Relaxed structures from a DFT study of the aqueous cleavage of the Si-O bond of Si(CH3)2(OSi(CH3)3)-OSi(CH3)3 by acid hydrolysis with H3O⁺; 3 further explicit waters

They can include metastable forms and fragments. Learned potentials proposed many of the starting structures.

The reactants' complex (8 C, 33 H, 6 O and 3 Si atoms, charge +1, singlet), relaxed in B3LYP-D4 in a continuum of water:
50
pbc="F F F"
C -0.831 3.432 -0.97
Si -1.441 1.736 -1.442
C -3.261 1.543 -1.079
C -1.085 1.366 -3.232
O -0.596 0.607 -0.524
Si -0.712 0.012 1.022
C -0.994 1.404 2.215
C -2.043 -1.273 1.113
O 0.735 -0.732 1.331
Si 2.292 -0.215 1.72
C 2.366 0.048 3.563
C 2.638 1.366 0.793
C 3.441 -1.575 1.173
O 0.102 -2.915 -1.834
O -2.365 -2.278 -2.353
O 0.524 -3.406 0.644
O 1.289 -0.681 -2.087
H 0.258 3.511 -1.123
H -1.32 4.207 -1.584
H -1.044 3.65 0.089
H -3.607 0.528 -1.334
H -3.483 1.724 -0.015
H -3.847 2.262 -1.674
H -1.671 2.045 -3.875
H -1.363 0.331 -3.487
H -0.019 1.507 -3.472
H -1.03 1.021 3.248
H -0.195 2.159 2.154
H -1.953 1.904 2.004
H -3.022 -0.822 0.885
H -2.092 -1.707 2.125
H -1.865 -2.088 0.396
H 3.382 0.348 3.87
H 1.666 0.838 3.878
H 2.106 -0.877 4.103
H 3.651 1.731 1.031
H 1.921 2.158 1.061
H 2.581 1.206 -0.296
H 3.359 -1.744 0.087
H 4.487 -1.305 1.398
H 3.217 -2.523 1.688
H 0.632 -2.037 -1.971
H -2.713 -1.608 -1.742
H 0.236 -3.169 -0.845
H -0.876 -2.684 -1.995
H -2.387 -1.851 -3.225
H 1.382 -3.844 0.762
H 0.653 -2.488 0.982
H 0.721 -0.141 -1.487
H 2.174 -0.681 -1.691

The products' complex (8 C, 33 H, 6 O and 3 Si atoms, charge +1, singlet), relaxed in B3LYP-D4 in a continuum of water:
50
pbc="F F F"
C 1.986 -0.25 3.433
Si 1.721 0.77 1.895
C 3.056 0.467 0.634
C 1.582 2.584 2.294
O 0.267 0.268 1.194
Si -1.256 -0.094 1.749
C -1.777 1.148 3.02
C -2.401 -0.249 0.309
O 0.535 -0.416 -1.402
Si 0.32 0.831 -2.526
C 1.872 0.921 -3.552
C 0.032 2.409 -1.578
C -1.149 0.373 -3.578
O -0.278 -2.805 -1.559
O -0.347 -3.661 0.849
O -1.201 -1.619 2.444
O -2.664 -2.78 -2.596
H 1.167 -0.102 4.156
H 2.041 -1.324 3.19
H 2.929 0.037 3.928
H 2.901 1.076 -0.27
H 3.097 -0.592 0.335
H 4.036 0.74 1.062
H 2.535 2.959 2.704
H 1.349 3.165 1.387
H 0.793 2.774 3.038
H -1.784 2.163 2.59
H -1.093 1.148 3.884
H -2.792 0.92 3.386
H -3.425 -0.45 0.663
H -2.415 0.682 -0.277
H -2.099 -1.07 -0.358
H 2.744 1.168 -2.925
H 1.778 1.698 -4.33
H 2.07 -0.04 -4.054
H -0.114 3.247 -2.28
H -0.863 2.337 -0.941
H 0.893 2.651 -0.935
H -1.308 1.122 -4.371
H -2.066 0.319 -2.969
H -0.997 -0.606 -4.061
H 0.055 -1.823 -1.52
H -1.219 -2.797 -1.942
H -0.33 -3.156 -0.591
H -0.953 -4.411 0.956
H -0.685 -2.955 1.457
H -0.775 -1.704 3.311
H 0.469 -0.172 -0.446
H -2.885 -1.868 -2.847
H -3.352 -3.035 -1.96

An intermediate (8 C, 33 H, 6 O and 3 Si atoms, charge +1, singlet), relaxed in B3LYP-D4 in a continuum of water:
50
pbc="F F F"
C -0.595 0.188 3.545
Si -1.255 0.512 1.827
C -2.699 -0.613 1.456
C -1.751 2.307 1.712
O -0.069 0.234 0.697
Si 0.812 -0.914 -0.071
C -0.086 -2.386 -0.786
C 2.611 -0.512 -0.358
O 0.438 0.032 -1.849
Si -0.218 1.544 -2.287
C 0.576 2.865 -1.247
C -2.064 1.453 -2.082
C 0.227 1.772 -4.085
O -0.53 -3.427 2.763
O 1.242 -1.895 1.519
O 2.765 -0.74 3.354
O 1.474 -1.365 -3.859
H 0.262 0.846 3.765
H -0.273 -0.855 3.68
H -1.381 0.402 4.289
H -3.11 -0.415 0.453
H -3.506 -0.465 2.192
H -2.394 -1.671 1.494
H -2.168 2.563 0.727
H -0.888 2.966 1.902
H -2.517 2.527 2.475
H 0.492 -2.802 -1.628
H -0.247 -3.192 -0.057
H -1.061 -2.07 -1.184
H 3.262 -0.802 0.479
H 2.725 0.567 -0.539
H 2.967 -1.032 -1.263
H 0.201 3.856 -1.555
H 0.358 2.73 -0.179
H 1.669 2.857 -1.384
H -2.35 1.182 -1.057
H -2.486 0.699 -2.767
H -2.525 2.426 -2.32
H -0.208 0.978 -4.712
H -0.162 2.739 -4.445
H 1.32 1.77 -4.232
H -0.932 -4.048 2.134
H -1.275 -2.907 3.103
H 0.837 -0.486 -2.607
H 0.545 -2.447 1.981
H 1.802 -1.444 2.216
H 3.662 -0.583 3.018
H 2.432 0.14 3.594
H 1.868 -2.189 -3.531
H 2.205 -0.895 -4.29

A reactant or product on its own (8 C, 24 H, 2 O and 3 Si atoms, singlet), relaxed in B3LYP-D4 in a continuum of water:
37
pbc="F F F"
C -0.193 -1.838 -2.923
Si -1.304 -1.093 -1.624
C -2.968 -1.939 -1.605
C -1.513 0.743 -1.899
O -0.576 -1.351 -0.15
Si -0.479 -0.667 1.346
C -2.182 -0.435 2.049
C 0.596 -1.761 2.392
O 0.206 0.825 1.206
Si 1.629 1.539 0.719
C 2.408 0.514 -0.635
C 1.203 3.245 0.1
C 2.765 1.631 2.197
H -0.043 -2.916 -2.744
H -0.634 -1.719 -3.927
H 0.795 -1.349 -2.923
H -2.86 -3.02 -1.415
H -3.612 -1.517 -0.816
H -3.485 -1.812 -2.571
H -2.123 1.197 -1.101
H -2.019 0.931 -2.861
H -0.54 1.257 -1.92
H -2.704 -1.402 2.133
H -2.785 0.224 1.402
H -2.136 0.019 3.053
H 1.593 -1.878 1.938
H 0.15 -2.764 2.502
H 0.727 -1.332 3.399
H 2.608 -0.514 -0.29
H 1.754 0.456 -1.519
H 3.367 0.96 -0.948
H 0.518 3.192 -0.762
H 0.715 3.841 0.89
H 2.112 3.782 -0.218
H 2.993 0.623 2.581
H 2.303 2.21 3.014
H 3.718 2.118 1.931

A reactant or product on its own (5 C, 16 H, 2 O and 2 Si atoms, singlet), relaxed in B3LYP-D4 in a continuum of water:
25
pbc="F F F"
C -1.711 -1.705 -1.094
Si -0.065 -1.399 -0.269
C 1.286 -2.391 -1.085
C -0.165 -1.781 1.556
O 0.328 0.209 -0.467
Si 0 1.702 0.138
C 0.816 1.932 1.787
C 0.525 2.948 -1.133
O -1.638 1.834 0.442
H -2.003 -2.765 -1.003
H -2.503 -1.093 -0.631
H -1.668 -1.454 -2.167
H 1.081 -3.471 -1
H 2.263 -2.192 -0.613
H 1.366 -2.144 -2.157
H -0.414 -2.843 1.717
H 0.795 -1.576 2.058
H -0.942 -1.172 2.047
H 1.908 1.814 1.694
H 0.614 2.936 2.193
H 0.453 1.185 2.512
H -0.025 2.8 -2.077
H 0.335 3.975 -0.781
H 1.602 2.854 -1.349
H -2.238 1.801 -0.318
